Relaxed structures: Pnma GeSe(100) on I4/mmm Rb2HgO2(110)

5 cells of GeSe(100) on 2 of Rb2HgO2(110), with [011] along [1-10]; the film is strained by −1.7% and −3.1% in the plane and +1.0% along its normal. The learned potential PET-MAD placed the film on the substrate, for up to three pairs of terminations. DFT then relaxed up to 6 Å on each side of the interface, with the rest of the substrate held and the rest of the film rigid, and the same atoms of each slab alone.

The interface (50 Ge, 14 Hg, 28 O, 28 Rb and 50 Se atoms), relaxed in r2SCAN+rVV10:
170
Lattice="5.7801 0 0 0 14.2626 0 0 0 60.48" pbc="T T F"
Rb 2.886 2.426 7.474
Rb 5.779 4.703 7.478
Hg 2.889 7.129 7.539
Rb 5.776 9.557 7.474
Rb 2.889 11.834 7.478
Hg 5.779 14.261 7.539
O 5.774 1.966 7.551
O 2.888 5.162 7.551
O 2.884 9.097 7.551
O 5.778 12.293 7.551
Hg 2.888 0 10.345
O 2.881 1.969 10.336
O 5.779 5.163 10.342
Hg 5.778 7.131 10.345
O 5.772 9.1 10.336
O 2.889 12.294 10.342
Rb 5.777 2.396 10.41
Rb 2.888 4.737 10.409
Rb 2.886 9.527 10.41
Rb 5.778 11.868 10.409
Hg 0 0 13.286
O 0 1.984 13.286
Rb 2.89 2.386 13.286
Rb 0 4.745 13.286
O 2.89 5.147 13.286
Hg 2.89 7.131 13.286
O 2.89 9.115 13.286
Rb 0 9.518 13.286
Rb 2.89 11.876 13.286
O 0 12.279 13.286
Hg 2.89 0 16.176
O 2.89 1.984 16.176
Rb 0 2.386 16.176
Rb 2.89 4.745 16.176
O 0 5.147 16.176
Hg 0 7.131 16.176
O 0 9.115 16.176
Rb 2.89 9.518 16.176
Rb 0 11.876 16.176
O 2.89 12.279 16.176
Hg 0 0 19.066
O 0 1.984 19.066
Rb 2.89 2.386 19.066
Rb 0 4.745 19.066
O 2.89 5.147 19.066
Hg 2.89 7.131 19.066
O 2.89 9.115 19.066
Rb 0 9.518 19.066
Rb 2.89 11.876 19.066
O 0 12.279 19.066
O 5.764 9.051 21.921
Rb 2.877 9.559 21.915
Rb 0 11.835 21.893
O 2.888 12.358 21.89
Hg 2.908 0.051 21.97
O 2.928 2.032 22.041
Rb 0.036 2.363 21.986
Rb 2.892 4.808 22.005
Hg 5.773 7.099 22.038
O 0 5.119 22.139
O 5.77 12.375 24.526
O 2.852 9.108 24.579
Rb 3.041 2.336 24.891
Rb 2.885 11.858 24.853
Rb 5.736 9.652 24.979
Hg 0.116 14.254 25.009
Rb 5.779 4.903 25.069
Hg 2.889 7.237 25.101
O 0.212 1.966 25.499
O 2.915 5.232 25.502
Ge 0.1 2.39 27.445
Ge 2.517 5.258 27.506
Ge 3.469 13.846 27.949
Se 2.621 2.74 27.998
Ge 4.647 8.077 28.058
Ge 1.177 10.967 28.06
Se 0.158 14.203 28.136
Se 4.905 5.633 28.219
Se 1.357 8.461 28.187
Se 3.678 11.322 28.198
Se 3.068 14.248 30.38
Se 5.421 2.767 30.516
Se 4.265 8.467 30.512
Se 0.784 11.371 30.494
Ge 2.963 2.575 30.59
Se 1.991 5.577 30.566
Ge 4.076 10.975 30.745
Ge 0.591 13.936 30.694
Ge 5.333 5.211 30.844
Ge 1.78 8.003 30.792
Ge 0.892 1.728 33.484
Ge 3.204 4.581 33.484
Ge 5.516 7.433 33.484
Ge 2.048 10.286 33.484
Ge 4.36 13.139 33.484
Se 4.186 1.38 33.75
Se 0.718 4.232 33.75
Se 3.03 7.085 33.75
Se 5.342 9.938 33.75
Se 1.874 12.79 33.75
Se 1.297 1.38 36.009
Se 3.609 4.233 36.009
Se 0.141 7.085 36.009
Se 2.453 9.938 36.009
Se 4.765 12.79 36.009
Ge 3.779 1.728 36.277
Ge 0.311 4.58 36.277
Ge 2.623 7.433 36.277
Ge 4.935 10.285 36.277
Ge 1.467 13.138 36.277
Ge 5.712 2.492 38.993
Ge 2.244 5.344 38.993
Ge 4.556 8.197 38.993
Ge 1.088 11.049 38.993
Ge 3.4 13.902 38.993
Se 2.419 2.843 39.264
Se 4.731 5.696 39.264
Se 1.263 8.549 39.264
Se 3.575 11.401 39.264
Se 0.107 14.254 39.264
Se 5.31 2.843 41.516
Se 1.842 5.696 41.516
Se 4.154 8.548 41.516
Se 0.686 11.401 41.516
Se 2.998 14.254 41.516
Ge 2.824 2.495 41.786
Ge 5.136 5.347 41.786
Ge 1.668 8.2 41.786
Ge 3.98 11.052 41.786
Ge 0.512 13.905 41.786
Ge 0.892 1.728 44.501
Ge 3.204 4.581 44.501
Ge 5.516 7.433 44.501
Ge 2.048 10.286 44.501
Ge 4.36 13.139 44.501
Se 4.186 1.38 44.768
Se 0.718 4.232 44.768
Se 3.03 7.085 44.768
Se 5.342 9.938 44.768
Se 1.874 12.79 44.768
Se 1.297 1.38 47.027
Se 3.609 4.233 47.027
Se 0.141 7.085 47.027
Se 2.453 9.938 47.027
Se 4.765 12.79 47.027
Ge 3.779 1.728 47.294
Ge 0.311 4.58 47.294
Ge 2.623 7.433 47.294
Ge 4.935 10.285 47.294
Ge 1.467 13.138 47.294
Ge 5.71 2.495 50.154
Ge 2.242 5.348 50.154
Ge 4.554 8.2 50.154
Ge 1.086 11.053 50.154
Ge 3.398 13.906 50.154
Se 2.431 2.829 50.356
Se 4.743 5.682 50.356
Se 1.275 8.534 50.356
Se 3.587 11.387 50.356
Se 0.119 14.239 50.356
Se 5.312 2.838 52.65
Se 1.844 5.69 52.65
Se 4.156 8.543 52.65
Se 0.688 11.395 52.65
Se 3 14.248 52.65
Ge 2.814 2.502 52.853
Ge 5.126 5.355 52.853
Ge 1.658 8.207 52.853
Ge 3.97 11.06 52.853
Ge 0.502 13.912 52.853

The strained slab of Pnma GeSe(100) alone (50 Ge and 50 Se atoms), relaxed in r2SCAN+rVV10:
100
Lattice="5.7801 0 0 0 14.2626 0 0 0 38.4" pbc="T T F"
Ge 5.651 2.588 6.774
Ge 2.182 5.441 6.774
Ge 4.495 8.293 6.775
Ge 1.028 11.146 6.776
Ge 3.34 13.998 6.774
Se 0.057 0.072 6.961
Se 2.368 2.924 6.96
Se 4.679 5.777 6.961
Se 1.212 8.629 6.961
Se 3.525 11.482 6.961
Se 2.952 0.063 9.265
Se 5.263 2.916 9.264
Se 1.795 5.769 9.265
Se 4.106 8.621 9.265
Se 0.639 11.473 9.266
Ge 2.768 2.58 9.471
Ge 5.079 5.433 9.472
Ge 1.611 8.286 9.473
Ge 3.924 11.138 9.472
Ge 0.456 13.99 9.472
Ge 0.824 1.796 12.302
Ge 3.136 4.648 12.302
Ge 5.448 7.501 12.302
Ge 1.98 10.353 12.302
Ge 4.292 13.206 12.302
Se 4.118 1.447 12.569
Se 0.65 4.3 12.569
Se 2.962 7.152 12.569
Se 5.274 10.005 12.569
Se 1.806 12.857 12.569
Se 1.228 1.447 14.828
Se 3.541 4.3 14.828
Se 0.072 7.152 14.828
Se 2.385 10.005 14.828
Se 4.697 12.857 14.828
Ge 3.711 1.795 15.095
Ge 0.243 4.648 15.095
Ge 2.555 7.5 15.095
Ge 4.867 10.353 15.095
Ge 1.399 13.205 15.095
Ge 5.644 2.559 17.811
Ge 2.175 5.412 17.811
Ge 4.488 8.264 17.811
Ge 1.02 11.117 17.811
Ge 3.332 13.969 17.811
Se 0.038 0.058 18.082
Se 2.35 2.911 18.082
Se 4.662 5.763 18.082
Se 1.194 8.616 18.082
Se 3.506 11.468 18.082
Se 2.929 0.058 20.334
Se 5.241 2.911 20.334
Se 1.773 5.763 20.334
Se 4.085 8.616 20.334
Se 0.617 11.468 20.334
Ge 2.756 2.562 20.604
Ge 5.068 5.415 20.604
Ge 1.6 8.267 20.604
Ge 3.912 11.12 20.604
Ge 0.444 13.972 20.604
Ge 0.824 1.796 23.319
Ge 3.136 4.648 23.319
Ge 5.448 7.501 23.319
Ge 1.98 10.353 23.319
Ge 4.292 13.206 23.319
Se 4.118 1.447 23.586
Se 0.65 4.3 23.586
Se 2.962 7.152 23.586
Se 5.274 10.005 23.586
Se 1.806 12.857 23.586
Se 1.228 1.447 25.845
Se 3.541 4.3 25.845
Se 0.072 7.152 25.845
Se 2.385 10.005 25.845
Se 4.697 12.857 25.845
Ge 3.711 1.795 26.113
Ge 0.243 4.648 26.113
Ge 2.555 7.5 26.113
Ge 4.867 10.353 26.113
Ge 1.399 13.205 26.113
Ge 5.641 2.563 28.972
Ge 2.173 5.415 28.972
Ge 4.485 8.268 28.972
Ge 1.017 11.12 28.972
Ge 3.329 13.973 28.972
Se 0.05 0.044 29.174
Se 2.362 2.897 29.174
Se 4.675 5.749 29.174
Se 1.206 8.601 29.174
Se 3.518 11.454 29.174
Se 2.932 0.053 31.468
Se 5.244 2.905 31.468
Se 1.776 5.758 31.468
Se 4.088 8.61 31.468
Se 0.62 11.463 31.468
Ge 2.745 2.57 31.671
Ge 5.057 5.422 31.671
Ge 1.589 8.275 31.671
Ge 3.901 11.127 31.671
Ge 0.433 13.98 31.671
